Relaxed surfaces of BiGaSe2 (R-3m)

Miller indices refer to the conventional cell with roughly a = 3.7 Å, c = 26.1 Å. A slab's termination, or an adsorbate's site, needn't be the most stable one. Unless it was free, the lattice is the bulk crystal's, which may come from another functional.

A (01-12) slab (5 Bi, 5 Ga and 10 Se atoms), relaxed in r2SCAN+rVV10 with the first 6 atoms held:
20
Lattice="3.688 0 0 0 8.8679 0 0 0 28.2428" pbc="T T F"
Se 1.844 0.491 11.711
Se 0 3.009 13.431
Ga 1.844 1.366 14.121
Bi 0 5.8 14.121
Se 0 8.591 14.812
Se 1.844 2.242 16.531
Se 0 4.552 7.116
Ga 1.844 3.167 8.13
Bi 0 7.069 8.322
Se 0 1.362 8.47
Se 1.844 3.8 10.464
Ga 0 2.074 10.969
Bi 1.844 6.574 11.077
Bi 1.844 5.026 17.166
Ga 0 0.659 17.273
Se 1.844 7.8 17.779
Se 0 1.371 19.773
Bi 0 4.531 19.921
Ga 1.844 8.433 20.112
Se 0 7.049 21.127

A (01-15) slab (12 Bi, 12 Ga and 24 Se atoms), relaxed in r2SCAN+rVV10 with the first 22 atoms held:
48
Lattice="7.3761 0 0 1.844 10.1214 0 0 0 30.7591" pbc="T T F"
Se 1.844 0.766 11.459
Se 5.532 0.766 11.459
Bi 1.844 6.762 12.663
Bi 5.532 6.762 12.663
Se 3.688 2.636 13.867
Se 7.376 2.636 13.867
Ga 1.844 0.861 14.021
Ga 5.532 0.861 14.021
Se 1.844 9.207 14.175
Se 5.532 9.207 14.175
Bi 3.688 5.082 15.38
Bi 7.376 5.082 15.38
Se 1.844 0.957 16.584
Se 5.532 0.957 16.584
Ga 1.844 9.303 16.738
Ga 5.532 9.303 16.738
Se 3.688 7.527 16.892
Se 7.376 7.527 16.892
Bi 1.844 3.402 18.096
Bi 5.532 3.402 18.096
Se 1.844 9.398 19.3
Se 5.532 9.398 19.3
Se 7.374 5.682 7.974
Bi 1.897 9.682 8.025
Se 3.703 6.303 8.1
Se 3.676 2.782 8.462
Se 7.367 2.131 8.601
Ga 2.037 4.627 8.754
Ga 5.344 4.596 8.752
Bi 3.865 8.408 10.03
Bi 7.278 8.434 10.051
Ga 7.398 2.439 11.087
Ga 3.66 2.544 11.17
Se 1.817 4.32 11.154
Se 5.552 4.292 11.16
Se 1.871 5.844 19.605
Se 5.512 5.872 19.599
Ga 7.405 7.62 19.589
Ga 3.666 7.725 19.672
Bi 3.786 1.73 20.708
Bi 7.199 1.756 20.729
Ga 1.651 5.537 22.005
Ga 5.72 5.568 22.007
Se 3.697 8.033 22.158
Se 7.389 7.382 22.297
Bi 1.791 0.482 22.734
Se 7.361 3.86 22.659
Se 3.69 4.482 22.786

A (11-26) slab (7 Bi, 7 Ga and 14 Se atoms), relaxed in r2SCAN+rVV10 with the first 10 atoms held:
28
Lattice="6.3879 0 0 2.1293 9.3652 0 0 0 25.7555" pbc="T T F"
Ga 4.259 2.504 11.183
Bi 5.323 7.187 11.183
Se 2.129 3.817 11.745
Se 3.194 0.464 12.315
Ga 1.065 1.778 12.878
Bi 2.129 6.46 12.878
Se 5.323 3.091 13.44
Se 2.129 9.103 14.01
Ga 4.259 1.052 14.573
Bi 5.323 5.734 14.573
Se 6.772 3.437 7.212
Se 3.427 5.978 7.4
Ga 4.681 4.07 8.103
Bi 5.026 8.105 8.185
Se 3.39 2.047 8.799
Ga 1.183 2.991 9.416
Bi 2.433 7.823 9.594
Se 5.468 4.545 10.323
Se 6.431 1.13 10.607
Se 2.086 2.426 15.148
Se 5.179 8.376 15.433
Bi 1.826 5.098 16.161
Ga 0.947 0.565 16.34
Se 5.127 1.509 16.957
Bi 5.621 4.816 17.57
Ga 5.965 8.851 17.652
Se 7.22 6.943 18.356
Se 1.745 0.118 18.544

A (11-23) slab (14 Bi, 14 Ga and 28 Se atoms), relaxed in r2SCAN+rVV10 with the first 22 atoms held:
56
Lattice="8.8679 0 0 1.5338 12.6833 0 0 0 27.0818" pbc="T T F"
Se 2.791 6.097 11.438
Se 3.558 12.439 11.438
Ga 3.667 1.701 11.738
Ga 4.434 8.043 11.738
Se 5.31 3.647 12.037
Se 6.077 9.989 12.037
Bi 8.101 3.31 12.639
Bi 8.868 9.652 12.639
Se 2.024 2.972 13.242
Se 2.791 9.314 13.242
Ga 3.667 4.919 13.541
Ga 4.434 11.26 13.541
Se 4.543 0.523 13.84
Se 5.31 6.865 13.84
Bi 7.334 0.185 14.442
Bi 8.101 6.527 14.442
Se 2.024 6.19 15.045
Se 2.791 12.531 15.045
Ga 2.9 1.794 15.344
Ga 3.667 8.136 15.344
Se 4.543 3.74 15.643
Se 5.31 10.082 15.643
Se 4.176 6.443 6.926
Bi 0.293 0.314 7.49
Se 6.032 3.024 7.562
Se 4.45 12.435 7.595
Se 6.816 9.757 8.293
Ga 4.281 1.594 8.424
Ga 5.217 7.929 8.43
Ga 4.722 4.858 8.612
Bi 8.833 3.06 8.79
Se 2.867 3.256 9.441
Se 3.507 9.246 9.637
Bi 9.278 9.182 9.613
Ga 5.242 11.079 9.857
Se 5.99 6.367 10.11
Se 5.326 0.352 10.206
Bi 8.328 0.422 10.489
Bi 8.981 6.37 11.236
Bi 7.221 3.467 15.846
Bi 7.874 9.415 16.593
Se 2.008 9.485 16.875
Se 1.344 3.47 16.972
Ga 3.626 11.441 17.225
Se 3.828 0.591 17.445
Bi 6.924 0.655 17.469
Se 4.467 6.581 17.641
Bi 7.369 6.777 18.292
Ga 2.612 4.979 18.47
Ga 2.117 1.908 18.651
Ga 3.053 8.243 18.658
Se 0.518 0.08 18.789
Se 1.302 6.813 19.52
Se 4.418 10.085 19.487
Bi 7.041 9.523 19.592
Se 3.158 3.395 20.156

A (10-11) slab (10 Bi, 10 Ga and 20 Se atoms), relaxed in r2SCAN+rVV10 with the first 18 atoms held:
40
Lattice="7.3761 0 0 -1.844 8.674 0 0 0 30.3089" pbc="T T F"
Ga 1.844 4.925 12.338
Ga 5.532 4.925 12.338
Se 0 3.638 13.57
Se 3.688 3.638 13.57
Bi 0 0.784 13.922
Bi 3.688 0.784 13.922
Se 1.844 6.604 14.275
Se 5.532 6.604 14.275
Ga 0 5.317 15.507
Ga 3.688 5.317 15.507
Se 1.844 4.03 16.739
Se 5.532 4.03 16.739
Bi 1.844 1.176 17.092
Bi 5.532 1.176 17.092
Se 0 6.997 17.445
Se 3.688 6.997 17.445
Ga 1.844 5.709 18.677
Ga 5.532 5.709 18.677
Se 6.51 1.414 7.216
Se 1.997 6.651 7.44
Se 5.372 4.993 7.594
Bi -0.999 8.026 7.884
Bi 3.913 0.493 8.368
Ga -0.591 3.344 8.726
Ga 3.257 5.114 8.806
Se 1.73 3.286 9.541
Se 5.316 2.996 10.603
Bi 1.543 0.076 10.816
Se -0.033 6.038 10.976
Se 3.631 6.069 11.04
Bi 5.424 0.315 11.188
Se -0.213 4.351 20.019
Se 3.603 4.53 20.01
Bi 6.345 1.618 20.113
Bi 3.219 1.681 20.127
Se 1.608 7.445 20.598
Ga -0.001 6.003 21.897
Ga 3.255 6.08 21.923
Se 5.331 7.275 22.107
Se 1.636 5.291 23.472
